Relaxed structures: I4/mmm In(001) on Pnma HfSi(210)

10 cells of In(001) on 2 of HfSi(210), with [3-10] along [1-20]; the film is strained by −0.2% and −2.7% in the plane and +3.4% along its normal. The learned potential PET-MAD placed the film on the substrate, for up to three pairs of terminations. DFT then relaxed up to 6 Å on each side of the interface, with the rest of the substrate held and the rest of the film rigid, and the same atoms of each slab alone.

The interface (Hf40In50Si40), relaxed in r2SCAN+rVV10:
130
Lattice="0 10.1757 0 -10.4362 0 0 0 0 36" pbc="T T F"
Si -9.69 1.975 6.536
Si -4.472 1.975 6.536
Si -8.575 7.062 6.536
Si -3.357 7.062 6.536
Hf -8.46 4.423 6.954
Hf -3.241 4.423 6.954
Hf -9.805 9.511 6.95
Hf -4.587 9.511 6.95
Si -5.897 3.779 7.28
Si -0.679 3.779 7.28
Si -7.149 8.866 7.278
Si -1.931 8.866 7.278
Hf -7.164 1.397 7.416
Hf -1.946 1.397 7.416
Hf -5.886 6.487 7.417
Hf -0.667 6.487 7.417
Si -9.764 4.719 9.214
Si -4.546 4.719 9.214
Si -8.503 9.806 9.213
Si -3.285 9.806 9.213
Hf -9.794 2.029 9.338
Hf -4.576 2.029 9.338
Hf -8.47 7.115 9.34
Hf -3.252 7.115 9.34
Hf -7.197 4.082 9.856
Hf -1.978 4.082 9.856
Hf -5.852 9.172 9.854
Hf -0.634 9.172 9.854
Si -7.104 1.397 10.055
Si -1.886 1.397 10.055
Si -5.942 6.486 10.056
Si -0.724 6.486 10.056
Si -8.554 2.333 11.727
Si -3.335 2.333 11.727
Si -9.71 7.421 11.727
Si -4.492 7.421 11.727
Hf -9.782 4.73 11.888
Hf -4.564 4.73 11.888
Hf -8.481 9.818 11.888
Hf -3.263 9.818 11.888
Hf -5.872 1.721 12.398
Hf -0.654 1.721 12.398
Hf -7.173 6.809 12.398
Hf -1.955 6.809 12.398
Si -7.101 4.119 12.559
Si -1.883 4.119 12.559
Si -5.944 9.207 12.559
Si -0.726 9.207 12.559
Si -9.712 0.004 14.256
Si -4.495 0.004 14.255
Si -8.553 5.092 14.257
Si -3.335 5.094 14.252
Hf -8.463 2.404 14.42
Hf -3.255 2.404 14.427
Hf -9.8 7.489 14.431
Hf -4.573 7.494 14.431
Hf -5.872 4.471 14.942
Hf -0.651 4.481 14.919
Hf -7.179 9.559 14.906
Hf -1.956 9.569 14.945
Si -5.905 1.785 15.091
Si -0.693 1.792 15.076
Si -7.139 6.872 15.073
Si -1.917 6.878 15.106
Hf -9.77 0.073 16.928
Hf -4.566 0.055 16.932
Si -4.534 2.731 16.946
Si -9.738 2.778 16.871
Hf -3.297 5.136 16.918
Hf -8.481 5.165 16.936
Si -8.513 7.833 16.904
Si -3.285 7.844 16.926
Hf -5.842 7.202 17.348
Hf -7.208 2.143 17.381
Hf -1.959 2.081 17.367
Hf -0.627 7.21 17.429
Si -0.774 4.533 17.64
Si -7.117 9.666 17.616
Si -5.95 4.527 17.715
Si -1.843 9.61 17.747
In -9.766 1.891 19.625
In -4.015 6.408 19.688
In -3.344 0.84 19.779
In -2.649 3.783 19.762
In -8.957 8.944 19.772
In -5.567 9.12 19.817
In -7.287 6.201 19.857
In -10.106 5.379 19.971
In -6.498 2.726 20.169
In -1.483 8.051 20.226
In -1.171 2.878 22.232
In -5.591 4.948 22.199
In -0.172 10.11 22.238
In -7.508 0.714 22.262
In -8.607 3.817 22.293
In -2.412 5.863 22.347
In -3.328 9.139 22.346
In -4.376 2.024 22.414
In -6.397 7.961 22.436
In -9.586 7.039 22.463
In -2.265 0.881 24.691
In -9.57 1.899 24.691
In -6.439 2.917 24.691
In -3.308 3.934 24.691
In -0.178 4.952 24.691
In -7.483 5.969 24.691
In -4.352 6.987 24.691
In -1.221 8.005 24.691
In -8.527 9.022 24.691
In -5.396 10.04 24.691
In -7.482 0.874 27.087
In -4.352 1.892 27.087
In -1.221 2.909 27.087
In -8.526 3.927 27.087
In -5.395 4.944 27.087
In -2.264 5.962 27.087
In -9.57 6.979 27.087
In -6.439 7.997 27.087
In -3.308 9.015 27.087
In -0.177 10.032 27.087
In -2.264 0.88 29.497
In -9.57 1.897 29.497
In -6.439 2.915 29.497
In -3.308 3.932 29.497
In -0.177 4.95 29.497
In -7.482 5.968 29.497
In -4.351 6.985 29.497
In -1.221 8.003 29.497
In -8.526 9.02 29.497
In -5.395 10.038 29.497

The strained slab of I4/mmm In(001) alone (In50), relaxed in r2SCAN+rVV10:
50
Lattice="0 10.1757 0 -10.4362 0 0 0 0 23.04" pbc="T T F"
In -2.29 0.845 6.783
In -9.595 1.867 6.782
In -6.46 2.886 6.784
In -3.328 3.9 6.781
In -0.193 4.919 6.78
In -7.502 5.937 6.781
In -4.375 6.954 6.78
In -1.245 7.971 6.779
In -8.554 8.99 6.78
In -5.423 10.008 6.78
In -7.499 0.844 9.185
In -4.368 1.862 9.186
In -1.236 2.881 9.186
In -8.54 3.897 9.187
In -5.408 4.915 9.187
In -2.279 5.932 9.182
In -9.586 6.95 9.185
In -6.457 7.968 9.185
In -3.327 8.983 9.186
In -0.195 10.002 9.187
In -2.26 0.842 11.523
In -9.565 1.86 11.523
In -6.434 2.877 11.523
In -3.303 3.895 11.523
In -0.173 4.912 11.523
In -7.478 5.93 11.523
In -4.347 6.947 11.523
In -1.216 7.965 11.523
In -8.521 8.983 11.523
In -5.391 10 11.523
In -7.477 0.835 13.919
In -4.347 1.852 13.919
In -1.216 2.87 13.919
In -8.521 3.887 13.919
In -5.39 4.905 13.919
In -2.259 5.923 13.919
In -9.565 6.94 13.919
In -6.434 7.958 13.919
In -3.303 8.975 13.919
In -0.172 9.993 13.919
In -2.259 0.84 16.329
In -9.565 1.858 16.329
In -6.434 2.875 16.329
In -3.303 3.893 16.329
In -0.172 4.91 16.329
In -7.477 5.928 16.329
In -4.346 6.946 16.329
In -1.216 7.963 16.329
In -8.521 8.981 16.329
In -5.39 9.998 16.329
